Relaxed structures: P63/mmc Ti(0001) on F-43m AlP(111)A

7 cells of Ti(0001) on 4 of AlP(111)A, with [1-540] along [10-1]; the film is strained by −0.3% and −0.3% in the plane and +0.3% along its normal. The learned potential PET-MAD placed the film on the substrate, for up to three pairs of terminations. DFT then relaxed up to 6 Å on each side of the interface, with the rest of the substrate held and the rest of the film rigid, and the same atoms of each slab alone.

The strained slab of P63/mmc Ti(0001) alone (Ti35), relaxed in r2SCAN+rVV10:
35
Lattice="7.7267 0 0 3.8633 6.6915 0 0 0 22.4" pbc="T T F"
Ti 3.024 0.334 6.676
Ti 5.785 1.291 6.678
Ti 8.545 2.244 6.674
Ti 3.579 3.202 6.676
Ti 6.337 4.158 6.675
Ti 9.095 5.114 6.677
Ti 4.131 6.069 6.677
Ti 1.369 0.653 8.835
Ti 4.129 1.608 8.834
Ti 6.891 2.566 8.834
Ti 9.649 3.519 8.833
Ti 4.683 4.475 8.834
Ti 7.44 5.433 8.834
Ti 10.201 6.386 8.834
Ti 3.026 0.335 11.202
Ti 5.786 1.291 11.202
Ti 8.545 2.247 11.202
Ti 3.578 3.203 11.202
Ti 6.338 4.158 11.202
Ti 9.097 5.114 11.202
Ti 4.13 6.07 11.202
Ti 1.37 0.65 13.564
Ti 4.13 1.606 13.564
Ti 6.889 2.562 13.564
Ti 9.649 3.518 13.564
Ti 4.682 4.473 13.564
Ti 7.441 5.429 13.564
Ti 10.201 6.385 13.564
Ti 3.024 0.33 15.741
Ti 5.783 1.286 15.741
Ti 8.543 2.241 15.741
Ti 3.576 3.197 15.741
Ti 6.335 4.153 15.741
Ti 9.095 5.109 15.741
Ti 4.128 6.065 15.741

The interface (Al28P28Ti35), relaxed in r2SCAN+rVV10:
91
Lattice="7.7267 0 0 3.8633 6.6915 0 0 0 44.8" pbc="T T F"
Al 1.93 1.121 6.841
P 9.656 5.577 7.568
P 3.769 2.177 7.74
P 7.816 2.178 7.735
P 5.793 5.691 7.736
Al 5.791 3.353 8.259
Al 9.656 3.514 8.614
Al 7.87 6.609 8.616
Al 11.445 6.61 8.612
P 5.795 3.346 10.727
P 9.659 3.352 10.954
P 7.733 6.689 10.954
P 11.585 6.688 10.953
Al 1.932 1.115 11.677
Al 5.795 1.115 11.677
Al 3.863 4.461 11.677
Al 7.727 4.461 11.677
P 1.932 1.115 14.043
P 5.795 1.115 14.043
P 3.863 4.461 14.043
P 7.727 4.461 14.043
Al 3.863 2.231 14.831
Al 7.727 2.231 14.831
Al 5.795 5.576 14.831
Al 9.658 5.576 14.831
P 3.863 2.231 17.197
P 7.727 2.231 17.197
P 5.795 5.576 17.197
P 9.658 5.576 17.197
Al 0 0 17.986
Al 3.863 0 17.986
Al 1.932 3.346 17.986
Al 5.795 3.346 17.986
P 0 0 20.352
P 3.863 0 20.352
P 1.932 3.346 20.352
P 5.795 3.346 20.352
Al 1.932 1.115 21.14
Al 5.795 1.115 21.14
Al 3.863 4.461 21.14
Al 7.727 4.461 21.14
P 1.95 1.085 23.493
P 5.812 1.145 23.493
P 3.829 4.46 23.494
P 7.728 4.461 23.585
Al 3.864 2.229 24.263
Al 7.769 2.195 24.317
Al 5.744 5.557 24.319
Al 9.668 5.631 24.32
P 7.92 1.871 26.667
P 3.867 2.23 26.654
P 5.389 5.587 26.669
P 9.878 5.922 26.671
Al 6.088 3.349 26.86
Al 9.514 3.594 26.863
Al 7.587 6.437 26.858
Ti 3.867 6.691 28.478
Ti 5.068 1.098 28.732
Ti 2.292 1.756 28.738
Ti 4.248 3.833 28.735
Ti 7.503 2.892 29.026
Ti 9.201 5.046 29.028
Ti 6.488 5.44 29.026
Ti 3.429 0.624 31.031
Ti 5.476 2.65 31.031
Ti 2.7 3.416 31.032
Ti 8.418 1.447 31.061
Ti 4.78 5.374 31.061
Ti 9.999 6.561 31.061
Ti 7.733 4.46 31.267
Ti 4.973 0.954 33.403
Ti 2.213 1.91 33.403
Ti 7.18 2.866 33.403
Ti 4.421 3.822 33.403
Ti 9.388 4.778 33.403
Ti 6.629 5.734 33.403
Ti 3.869 6.69 33.403
Ti 3.317 0.639 35.764
Ti 8.284 1.595 35.764
Ti 5.524 2.551 35.764
Ti 2.765 3.507 35.764
Ti 7.732 4.463 35.764
Ti 4.973 5.418 35.764
Ti 9.94 6.375 35.764
Ti 0.003 0.003 37.941
Ti 4.97 0.959 37.941
Ti 2.211 1.915 37.941
Ti 7.178 2.871 37.941
Ti 4.419 3.827 37.941
Ti 9.386 4.783 37.941
Ti 6.626 5.739 37.941
